Relaxed point defects in Ag2CdSnTe4 (I-42m)

Each is one defect in a periodic cell, named by the atoms that it adds and removes. Nearby atoms may have rearranged, and its site needn't be the most stable one. Unless it was free, the lattice is the bulk crystal's, which may come from another functional.

One interstitial H atom (Ag12Cd6HSn6Te24, charge +1), relaxed in HSE06:
49
Lattice="3.2289 -9.6866 -6.5151 3.2289 9.6866 -6.5151 9.6866 -3.2289 6.5151" pbc="T T T"
Ag 6.449 -3.196 -9.748
H 8.847 0.658 -8.661
Te 8.025 -4.85 -8.193
Te 4.845 -1.552 -8.195
Te 4.904 4.861 -8.207
Te 11.279 -1.531 -8.15
Te 7.837 1.805 -7.961
Sn 6.446 -6.437 -6.556
Cd 9.658 -3.249 -6.504
Sn 6.336 -0.074 -6.403
Te 8.129 -7.895 -4.9
Te 4.94 -4.813 -4.887
Te 11.36 -4.841 -4.862
Te 14.457 -1.567 -4.898
Te 4.838 8.018 -4.926
Te 8.069 -1.531 -4.835
Te 4.867 1.639 -4.825
Te 11.379 1.604 -4.83
Te 8.025 4.959 -4.835
Ag 6.814 -9.939 -3.721
Ag 3.202 -6.38 -3.454
Ag 3.223 0.046 -3.254
Ag 9.74 -6.369 -3.189
Ag 6.467 -3.159 -3.243
Ag 12.888 -3.174 -3.248
Ag 9.705 0.061 -3.228
Ag 6.475 3.278 -3.248
Te 11.275 -8.092 -1.675
Te 8.119 -4.735 -1.662
Te 4.799 -1.603 -1.663
Te 1.632 1.689 -1.684
Te 8.107 1.693 -1.672
Te 11.241 4.835 -1.689
Te 11.254 -1.611 -1.649
Sn 3.231 -3.219 -0.051
Sn 9.683 -9.639 -0.026
Cd 12.887 -6.445 0.003
Sn 9.699 -3.188 0.021
Cd 6.482 0.028 -0.015
Cd 12.89 0.047 -0.004
Sn 9.683 3.262 -0.013
Cd 6.598 -6.296 0.138
Te 11.274 -4.766 1.665
Te 8.113 -1.621 1.662
Te 11.266 1.713 1.654
Ag 9.697 0.039 3.218
Ag 9.721 -6.414 3.286
Ag 6.439 -3.143 3.291
Cd 9.662 -3.191 6.46

One interstitial H atom (Ag12Cd6HSn6Te24, charge -1), loosely relaxed in HSE06:
49
Lattice="3.2289 -9.6866 -6.5151 3.2289 9.6866 -6.5151 9.6866 -3.2289 6.5151" pbc="T T T"
Ag 6.524 -3.353 -9.746
Ag 6.357 3.118 -9.681
Te 4.893 -1.615 -8.278
Te 8.06 -5.046 -8.218
Te 11.313 -1.625 -8.186
Te 8.048 1.498 -8.214
Te 4.789 4.808 -8.081
Cd 9.64 -3.359 -6.625
Sn 6.447 -0.069 -6.561
Sn 12.914 -0.057 -6.55
Sn 6.446 6.409 -6.513
Sn 6.282 -6.339 -6.34
Te 8.041 -8.075 -4.904
Te 11.341 -4.934 -4.9
Te 8.047 -1.639 -4.922
Te 14.503 -1.629 -4.912
Te 4.894 1.481 -4.869
Te 11.357 1.541 -4.901
Te 8.056 4.836 -4.89
Te 4.862 7.968 -4.868
Te 4.345 -4.433 -4.505
H 3.285 -3.4 -3.626
Ag 6.489 -9.734 -3.35
Ag 9.668 -6.515 -3.325
Ag 12.89 -3.247 -3.313
Ag 3.228 -0.106 -3.304
Ag 9.698 -0.048 -3.322
Ag 6.5 3.142 -3.32
Ag 12.922 3.176 -3.256
Ag 6.483 -3.184 -3.218
Ag 9.679 6.415 -3.248
Te 11.236 -8.193 -1.739
Te 8.103 -4.852 -1.72
Te 11.236 -1.7 -1.666
Te 1.739 1.561 -1.678
Te 8.127 1.574 -1.682
Te 11.256 4.749 -1.667
Te 4.803 -1.646 -1.594
Cd 12.785 -6.402 -0.191
Cd 6.453 -6.497 -0.051
Cd 0.064 -0.029 -0.083
Sn 9.62 -3.257 -0.018
Cd 6.449 0 0.047
Sn 9.688 3.156 -0.016
Cd 12.839 -0.078 0.084
Te 11.203 -4.836 1.596
Te 8.086 -1.692 1.649
Te 11.214 1.607 1.712
Ag 9.724 -0.152 3.306

One interstitial H atom (Ag12Cd6HSn6Te24, atomic moments summing to 0.7 μB), loosely relaxed in HSE06:
49
Lattice="3.2289 -9.6866 -6.5151 3.2289 9.6866 -6.5151 9.6866 -3.2289 6.5151" pbc="T T T"
Ag 6.421 -3.209 -9.738
H 8.908 0.752 -8.712
Te 8.025 -4.835 -8.189
Te 4.767 -1.605 -8.25
Te 11.273 -1.547 -8.153
Te 4.907 4.871 -8.203
Te 7.929 1.967 -8.035
Sn 6.441 -6.412 -6.553
Cd 9.638 -3.246 -6.472
Cd 3.237 3.268 -6.48
Sn 6.385 -0.065 -6.42
Te 8.126 -7.901 -4.914
Te 11.35 -4.854 -4.885
Te 4.922 -4.783 -4.907
Te 14.431 -1.566 -4.884
Te 4.833 7.998 -4.915
Te 8.139 -1.637 -4.753
Te 11.372 1.584 -4.825
Te 4.805 1.668 -4.792
Te 8.021 4.944 -4.832
Ag 6.795 -9.931 -3.708
Ag 3.188 -6.364 -3.474
Ag 12.86 -3.189 -3.252
Ag 6.441 3.26 -3.256
Ag 9.741 -6.375 -3.198
Ag 6.466 -3.193 -3.218
Ag 3.208 0.045 -3.24
Ag 9.702 0.033 -3.22
Te 11.257 -8.109 -1.671
Te 4.799 -1.606 -1.665
Te 1.618 1.688 -1.656
Te 8.118 1.705 -1.694
Te 11.239 4.833 -1.673
Te 8.153 -4.736 -1.634
Te 11.288 -1.594 -1.626
Cd 12.884 -12.876 -0.028
Sn 9.665 -9.65 -0.029
Cd 12.889 -6.417 -0.037
Sn 3.243 -3.222 -0.044
Sn 9.734 -3.175 0.019
Cd 6.501 0.038 -0.037
Sn 9.68 3.252 -0.005
Cd 6.614 -6.302 0.119
Te 11.263 1.699 1.634
Te 11.268 -4.778 1.674
Te 8.114 -1.626 1.652
Ag 9.698 0.036 3.217
Ag 9.701 -6.425 3.285
Ag 6.439 -3.157 3.282
